Relaxed surfaces of Ti2GeSi (P21/m)

Miller indices refer to the conventional cell with roughly a = 5.1 Å, b = 3.7 Å, c = 6.7 Å, beta = 90.0°. A slab's termination, or an adsorbate's site, needn't be the most stable one. Unless it was free, the lattice is the bulk crystal's, which may come from another functional.

A (012) slab (8 Ge, 8 Si and 16 Ti atoms), relaxed in r2SCAN:
32
Lattice="5.04 0 0 -0.0264 9.8942 0 0 0 22.8876" pbc="T T F"
Ge 4.232 2.81 7.226
Si 3.268 7.706 7.259
Ti 3.186 0.326 7.674
Ti 4.427 5.335 7.708
Ge 0.745 0.941 7.773
Si 1.845 5.914 7.94
Ti 1.834 3.331 8.128
Ti 0.631 8.223 8.072
Si 3.157 4.96 9.846
Ge 4.329 0.057 9.897
Ti 3.211 7.528 9.881
Ti 4.399 2.672 9.957
Ti 1.869 0.657 10.438
Ti 0.598 5.522 10.372
Si 1.767 3.207 10.647
Ge 0.843 8.12 10.621
Si 3.273 2.253 12.24
Ge 4.17 7.234 12.267
Ti 3.171 4.803 12.449
Ti 4.415 9.832 12.516
Ti 0.641 2.789 12.931
Si 1.883 0.501 13.041
Ge 0.711 5.403 12.99
Ti 1.802 7.827 13.007
Ti 3.206 2.13 14.759
Ti 4.383 7.132 14.816
Si 3.169 9.44 14.948
Ge 4.295 4.52 15.115
Ti 0.613 0.125 15.179
Ti 1.854 5.134 15.214
Si 1.745 7.649 15.629
Ge 0.808 2.65 15.661

A (012) slab with H added as an adsorbate (16 Ge, 1 H, 16 Si and 32 Ti atoms), relaxed in r2SCAN with the first 32 atoms held:
65
Lattice="-10.0799 0 0 -5.0135 -9.8942 0 0 0 22.8876" pbc="T T F"
Ge -10.861 -7.084 5.976
Ge -5.821 -7.084 5.976
Si -6.785 -2.188 6.009
Si -1.745 -2.188 6.009
Ti -11.907 -9.568 6.424
Ti -6.867 -9.568 6.424
Ge -14.349 -8.953 6.523
Ge -9.309 -8.953 6.523
Ti -10.666 -4.559 6.458
Ti -5.626 -4.559 6.458
Si -8.208 -3.98 6.69
Si -3.169 -3.98 6.69
Ti -9.423 -1.672 6.822
Ti -4.383 -1.672 6.822
Ti -13.259 -6.563 6.878
Ti -8.219 -6.563 6.878
Ge -10.765 -9.837 8.647
Ge -5.725 -9.837 8.647
Si -11.936 -4.935 8.596
Si -6.896 -4.935 8.596
Ti -6.842 -2.366 8.631
Ti -1.802 -2.366 8.631
Ti -10.694 -7.223 8.707
Ti -5.654 -7.223 8.707
Ti -9.455 -4.372 9.122
Ti -4.415 -4.372 9.122
Ti -13.224 -9.237 9.188
Ti -8.184 -9.237 9.188
Si -13.326 -6.687 9.397
Si -8.286 -6.687 9.397
Ge -9.21 -1.774 9.371
Ge -4.17 -1.774 9.371
Si -11.826 -7.649 10.99
Si -6.78 -7.649 10.986
Ge -10.916 -2.68 11.024
Ge -5.882 -2.667 11.015
Ti -11.921 -5.102 11.198
Ti -6.876 -5.098 11.197
Ti -5.653 -0.07 11.259
Ti -0.612 -0.087 11.28
Ti -9.416 -7.104 11.679
Ti -4.371 -7.111 11.684
Ge -9.331 -4.495 11.737
Ge -4.295 -4.497 11.738
Si -13.219 -9.399 11.798
Si -8.196 -9.393 11.766
Ti -8.249 -2.069 11.753
Ti -3.207 -2.065 11.759
Ti -11.883 -7.765 13.511
Ti -6.853 -7.774 13.503
Ti -5.657 -2.774 13.563
Ti -10.676 -2.75 13.601
Si -1.902 -0.432 13.648
Si -6.879 -0.451 13.694
Ti -14.489 -9.819 13.927
Ti -9.439 -9.777 13.924
Ge -10.792 -5.378 13.859
Ge -5.751 -5.389 13.851
Ti -8.194 -4.777 13.959
Ti -3.158 -4.777 13.96
Ge -9.246 -7.253 14.41
Ge -4.206 -7.272 14.413
Si -8.227 -2.28 14.363
Si -3.275 -2.252 14.388
H -10.63 -1.204 14.674

A (012) slab with H added as an adsorbate (16 Ge, 1 H, 16 Si and 32 Ti atoms), relaxed in r2SCAN with the first 32 atoms held:
65
Lattice="-10.0799 0 0 -5.0135 -9.8942 0 0 0 22.8876" pbc="T T F"
Ge -10.861 -7.084 5.976
Ge -5.821 -7.084 5.976
Si -6.785 -2.188 6.009
Si -1.745 -2.188 6.009
Ti -11.907 -9.568 6.424
Ti -6.867 -9.568 6.424
Ge -14.349 -8.953 6.523
Ge -9.309 -8.953 6.523
Ti -10.666 -4.559 6.458
Ti -5.626 -4.559 6.458
Si -8.208 -3.98 6.69
Si -3.169 -3.98 6.69
Ti -9.423 -1.672 6.822
Ti -4.383 -1.672 6.822
Ti -13.259 -6.563 6.878
Ti -8.219 -6.563 6.878
Ge -10.765 -9.837 8.647
Ge -5.725 -9.837 8.647
Si -11.936 -4.935 8.596
Si -6.896 -4.935 8.596
Ti -6.842 -2.366 8.631
Ti -1.802 -2.366 8.631
Ti -10.694 -7.223 8.707
Ti -5.654 -7.223 8.707
Ti -9.455 -4.372 9.122
Ti -4.415 -4.372 9.122
Ti -13.224 -9.237 9.188
Ti -8.184 -9.237 9.188
Si -13.326 -6.687 9.397
Si -8.286 -6.687 9.397
Ge -9.21 -1.774 9.371
Ge -4.17 -1.774 9.371
Si -11.825 -7.641 10.987
Si -6.784 -7.648 10.989
Ge -10.92 -2.663 11.017
Ge -5.878 -2.666 11.012
Ti -11.924 -5.089 11.196
Ti -6.881 -5.096 11.2
Ti -5.648 -0.059 11.266
Ti -0.601 -0.068 11.268
Ti -9.412 -7.108 11.675
Ti -4.375 -7.108 11.678
Ge -9.34 -4.492 11.732
Ti -8.243 -2.065 11.75
Si -13.215 -9.396 11.789
Si -8.177 -9.399 11.79
Ge -4.301 -4.495 11.753
Ti -3.208 -2.07 11.752
Ti -11.895 -7.771 13.504
Ti -6.847 -7.765 13.51
Ti -10.732 -2.79 13.575
Ti -5.708 -2.786 13.564
Si -6.896 -0.456 13.701
Si -1.843 -0.446 13.702
Ge -10.789 -5.407 13.809
Ti -14.481 -9.753 13.93
Ti -9.455 -9.73 13.926
Ge -5.763 -5.38 13.862
Ti -8.207 -4.748 13.963
Ti -3.151 -4.706 13.987
Si -3.392 -2.168 14.342
Ge -9.237 -7.231 14.417
Ge -4.199 -7.227 14.412
Si -8.334 -2.24 14.377
H -2.132 -3.27 14.811

A (012) slab with H added as an adsorbate (16 Ge, 1 H, 16 Si and 32 Ti atoms), relaxed in r2SCAN with the first 32 atoms held:
65
Lattice="-10.0799 0 0 -5.0135 -9.8942 0 0 0 22.8876" pbc="T T F"
Ge -10.861 -7.084 5.976
Ge -5.821 -7.084 5.976
Si -6.785 -2.188 6.009
Si -1.745 -2.188 6.009
Ti -11.907 -9.568 6.424
Ti -6.867 -9.568 6.424
Ge -14.349 -8.953 6.523
Ge -9.309 -8.953 6.523
Ti -10.666 -4.559 6.458
Ti -5.626 -4.559 6.458
Si -8.208 -3.98 6.69
Si -3.169 -3.98 6.69
Ti -9.423 -1.672 6.822
Ti -4.383 -1.672 6.822
Ti -13.259 -6.563 6.878
Ti -8.219 -6.563 6.878
Ge -10.765 -9.837 8.647
Ge -5.725 -9.837 8.647
Si -11.936 -4.935 8.596
Si -6.896 -4.935 8.596
Ti -6.842 -2.366 8.631
Ti -1.802 -2.366 8.631
Ti -10.694 -7.223 8.707
Ti -5.654 -7.223 8.707
Ti -9.455 -4.372 9.122
Ti -4.415 -4.372 9.122
Ti -13.224 -9.237 9.188
Ti -8.184 -9.237 9.188
Si -13.326 -6.687 9.397
Si -8.286 -6.687 9.397
Ge -9.21 -1.774 9.371
Ge -4.17 -1.774 9.371
Si -11.82 -7.644 10.993
Si -6.787 -7.649 10.988
Ge -10.924 -2.67 11.017
Ge -5.875 -2.673 11.016
Ti -11.909 -5.107 11.214
Ti -6.868 -5.096 11.198
Ti -5.653 -0.069 11.259
Ti -0.613 -0.068 11.268
Ti -9.408 -7.119 11.656
Ti -4.386 -7.099 11.678
Ge -9.351 -4.511 11.733
Si -13.228 -9.392 11.787
Si -8.187 -9.399 11.786
Ge -4.274 -4.488 11.784
Ti -8.251 -2.072 11.757
Ti -3.215 -2.066 11.757
Ti -11.915 -7.762 13.504
Ti -6.898 -7.754 13.505
Ti -5.701 -2.755 13.569
Ti -10.693 -2.733 13.555
Si -6.9 -0.448 13.69
Si -1.868 -0.448 13.696
Ti -14.499 -9.772 13.929
Ti -9.461 -9.763 13.926
Ge -5.798 -5.371 13.861
Ge -10.856 -5.328 13.988
Ti -8.247 -4.76 13.956
Ti -3.202 -4.772 14.101
Ge -4.263 -7.258 14.41
Ge -9.306 -7.234 14.394
Si -8.311 -2.242 14.381
Si -3.312 -2.22 14.374
H -12.021 -4.98 15.373

A (012) slab with N added as an adsorbate (16 Ge, 1 N, 16 Si and 32 Ti atoms), relaxed in r2SCAN with the first 32 atoms held:
65
Lattice="-10.0799 0 0 -5.0135 -9.8942 0 0 0 22.8876" pbc="T T F"
Ge -10.861 -7.084 5.976
Ge -5.821 -7.084 5.976
Si -6.785 -2.188 6.009
Si -1.745 -2.188 6.009
Ti -11.907 -9.568 6.424
Ti -6.867 -9.568 6.424
Ge -14.349 -8.953 6.523
Ge -9.309 -8.953 6.523
Ti -10.666 -4.559 6.458
Ti -5.626 -4.559 6.458
Si -8.208 -3.98 6.69
Si -3.169 -3.98 6.69
Ti -9.423 -1.672 6.822
Ti -4.383 -1.672 6.822
Ti -13.259 -6.563 6.878
Ti -8.219 -6.563 6.878
Ge -10.765 -9.837 8.647
Ge -5.725 -9.837 8.647
Si -11.936 -4.935 8.596
Si -6.896 -4.935 8.596
Ti -6.842 -2.366 8.631
Ti -1.802 -2.366 8.631
Ti -10.694 -7.223 8.707
Ti -5.654 -7.223 8.707
Ti -9.455 -4.372 9.122
Ti -4.415 -4.372 9.122
Ti -13.224 -9.237 9.188
Ti -8.184 -9.237 9.188
Si -13.326 -6.687 9.397
Si -8.286 -6.687 9.397
Ge -9.21 -1.774 9.371
Ge -4.17 -1.774 9.371
Si -11.827 -7.644 10.988
Si -6.776 -7.641 10.982
Ge -5.877 -2.667 11.008
Ge -10.92 -2.653 11.072
Ti -11.924 -5.086 11.183
Ti -6.858 -5.099 11.196
Ti -5.644 -0.06 11.271
Ti -0.597 -0.06 11.257
Ti -9.403 -7.099 11.671
Ti -4.37 -7.099 11.685
Ge -9.313 -4.485 11.714
Si -13.217 -9.399 11.791
Si -8.178 -9.384 11.785
Ge -4.279 -4.488 11.767
Ti -8.239 -2.07 11.762
Ti -3.224 -2.051 11.755
Ti -11.892 -7.797 13.506
Ti -6.831 -7.733 13.497
Ti -5.702 -2.768 13.549
Si -1.854 -0.391 13.648
Ge -10.727 -5.481 13.671
Ti -10.813 -2.804 13.723
Si -6.898 -0.466 13.708
Ti -14.485 -9.757 13.938
Ti -9.455 -9.739 13.936
Ge -5.734 -5.375 13.858
Ti -8.186 -4.76 13.959
Ti -3.093 -4.694 14.06
Ge -9.207 -7.249 14.435
Ge -4.189 -7.243 14.444
Si -8.329 -2.25 14.392
Si -3.397 -2.106 14.448
N -2.181 -3.282 14.958

A (012) slab with N added as an adsorbate (16 Ge, 1 N, 16 Si and 32 Ti atoms), relaxed in r2SCAN with the first 32 atoms held:
65
Lattice="-10.0799 0 0 -5.0135 -9.8942 0 0 0 22.8876" pbc="T T F"
Ge -10.861 -7.084 5.976
Ge -5.821 -7.084 5.976
Si -6.785 -2.188 6.009
Si -1.745 -2.188 6.009
Ti -11.907 -9.568 6.424
Ti -6.867 -9.568 6.424
Ge -14.349 -8.953 6.523
Ge -9.309 -8.953 6.523
Ti -10.666 -4.559 6.458
Ti -5.626 -4.559 6.458
Si -8.208 -3.98 6.69
Si -3.169 -3.98 6.69
Ti -9.423 -1.672 6.822
Ti -4.383 -1.672 6.822
Ti -13.259 -6.563 6.878
Ti -8.219 -6.563 6.878
Ge -10.765 -9.837 8.647
Ge -5.725 -9.837 8.647
Si -11.936 -4.935 8.596
Si -6.896 -4.935 8.596
Ti -6.842 -2.366 8.631
Ti -1.802 -2.366 8.631
Ti -10.694 -7.223 8.707
Ti -5.654 -7.223 8.707
Ti -9.455 -4.372 9.122
Ti -4.415 -4.372 9.122
Ti -13.224 -9.237 9.188
Ti -8.184 -9.237 9.188
Si -13.326 -6.687 9.397
Si -8.286 -6.687 9.397
Ge -9.21 -1.774 9.371
Ge -4.17 -1.774 9.371
Si -11.828 -7.649 10.98
Si -6.778 -7.631 11.028
Ge -10.922 -2.658 11.021
Ge -5.892 -2.657 11.012
Ti -11.921 -5.094 11.202
Ti -6.885 -5.083 11.192
Ti -5.651 -0.062 11.261
Ti -0.596 -0.048 11.261
Ti -9.433 -7.106 11.682
Ti -4.358 -7.085 11.672
Ge -9.339 -4.493 11.744
Ge -4.301 -4.487 11.742
Ti -3.226 -2.066 11.744
Si -13.224 -9.392 11.805
Si -8.184 -9.388 11.769
Ti -8.259 -2.061 11.763
Ti -11.851 -7.785 13.492
Ti -10.708 -2.787 13.571
Ti -5.679 -2.733 13.558
Si -1.905 -0.539 13.572
Ti -6.757 -7.809 13.65
Si -6.885 -0.459 13.71
Ge -5.76 -5.317 13.793
Ti -9.445 -9.768 13.917
Ge -10.794 -5.389 13.86
Ti -14.518 -9.705 14.006
Ti -8.203 -4.748 13.981
Ti -3.147 -4.718 13.983
Ge -9.23 -7.249 14.431
Si -8.314 -2.245 14.404
Si -3.293 -2.24 14.396
Ge -4.054 -7.096 14.496
N -5.42 -8.375 14.924

A (012) slab with H added as an adsorbate (6 Ge, 1 H, 6 Si and 12 Ti atoms), relaxed in RPBE with the first 12 atoms held:
25
Lattice="5.101 0 0 -0.0292 10.0196 0 0 0 20.5002" pbc="T T F"
Ge 4.295 2.857 5.951
Si 3.31 7.798 6.063
Ti 3.231 0.317 6.377
Ge 0.769 0.95 6.472
Ti 4.488 5.4 6.462
Si 1.864 5.99 6.719
Ti 0.663 8.324 6.817
Ti 1.861 3.375 6.856
Ge 4.363 0.089 8.61
Si 3.233 5.052 8.607
Ti 4.483 2.724 8.766
Ti 3.213 7.642 8.763
Ti 1.891 0.678 9.21
Ti 0.62 5.589 9.236
Si 1.846 3.259 9.38
Ge 0.753 8.222 9.383
Ti 3.252 4.942 11.146
Ti 4.512 0.022 11.212
Si 3.201 2.354 11.228
Ti 0.614 2.835 11.534
Ge 4.361 7.363 11.519
Ti 1.89 7.954 11.609
Si 1.894 0.469 11.905
Ge 0.81 5.412 12.04
H 4.611 1.54 12.354

A (012) slab with H added as an adsorbate (6 Ge, 1 H, 6 Si and 12 Ti atoms), relaxed in RPBE with the first 12 atoms held:
25
Lattice="5.101 0 0 -0.0292 10.0196 0 0 0 20.5002" pbc="T T F"
Ge 4.295 2.857 5.951
Si 3.31 7.798 6.063
Ti 3.231 0.317 6.377
Ge 0.769 0.95 6.472
Ti 4.488 5.4 6.462
Si 1.864 5.99 6.719
Ti 0.663 8.324 6.817
Ti 1.861 3.375 6.856
Ge 4.363 0.089 8.61
Si 3.233 5.052 8.607
Ti 4.483 2.724 8.766
Ti 3.213 7.642 8.763
Ti 1.892 0.652 9.23
Ti 0.624 5.568 9.232
Si 1.865 3.239 9.389
Ge 0.744 8.206 9.389
Ti 3.236 4.915 11.146
Ti 4.341 9.941 11.188
Si 3.226 2.311 11.288
Ti 0.596 2.95 11.533
Ge 4.339 7.313 11.461
Ti 1.877 8.048 11.642
Si 1.637 0.578 11.875
Ge 0.822 5.468 12.062
H 2.872 9.499 12.488

A (012) slab with OH added as an adsorbate (6 Ge, 1 H, 1 O, 6 Si and 12 Ti atoms), relaxed in RPBE with the first 12 atoms held:
26
Lattice="5.101 0 0 -0.0292 10.0196 0 0 0 20.5002" pbc="T T F"
Ge 4.295 2.857 5.951
Si 3.31 7.798 6.063
Ti 3.231 0.317 6.377
Ge 0.769 0.95 6.472
Ti 4.488 5.4 6.462
Si 1.864 5.99 6.719
Ti 0.663 8.324 6.817
Ti 1.861 3.375 6.856
Ge 4.363 0.089 8.61
Si 3.233 5.052 8.607
Ti 4.483 2.724 8.766
Ti 3.213 7.642 8.763
Ti 1.892 0.676 9.207
Ti 0.607 5.594 9.22
Si 1.855 3.255 9.377
Ge 0.777 8.238 9.493
Ti 3.203 4.93 11.132
Ti 4.424 0.022 11.19
Si 3.211 2.333 11.277
Ge 4.296 7.362 11.437
Ti 0.583 2.899 11.505
Si 1.767 0.546 11.879
Ge 0.725 5.407 12.017
Ti 1.841 7.963 12.091
O 1.963 7.899 13.912
H 2.066 7.209 14.582

A (012) slab (6 Ge, 6 Si and 12 Ti atoms), relaxed in RPBE with the first 12 atoms held:
24
Lattice="5.101 0 0 -0.0292 10.0196 0 0 0 20.5002" pbc="T T F"
Ge 4.295 2.857 5.951
Si 3.31 7.798 6.063
Ti 3.231 0.317 6.377
Ge 0.769 0.95 6.472
Ti 4.488 5.4 6.462
Si 1.864 5.99 6.719
Ti 0.663 8.324 6.817
Ti 1.861 3.375 6.856
Ge 4.363 0.089 8.61
Si 3.233 5.052 8.607
Ti 4.483 2.724 8.766
Ti 3.213 7.642 8.763
Ti 1.887 0.651 9.238
Ti 0.62 5.57 9.234
Si 1.866 3.241 9.393
Ge 0.738 8.207 9.388
Ti 3.233 4.919 11.145
Ti 4.401 9.991 11.184
Si 3.231 2.305 11.285
Ti 0.604 2.898 11.539
Ge 4.323 7.345 11.525
Ti 1.861 7.98 11.619
Si 1.781 0.498 11.933
Ge 0.798 5.44 12.047
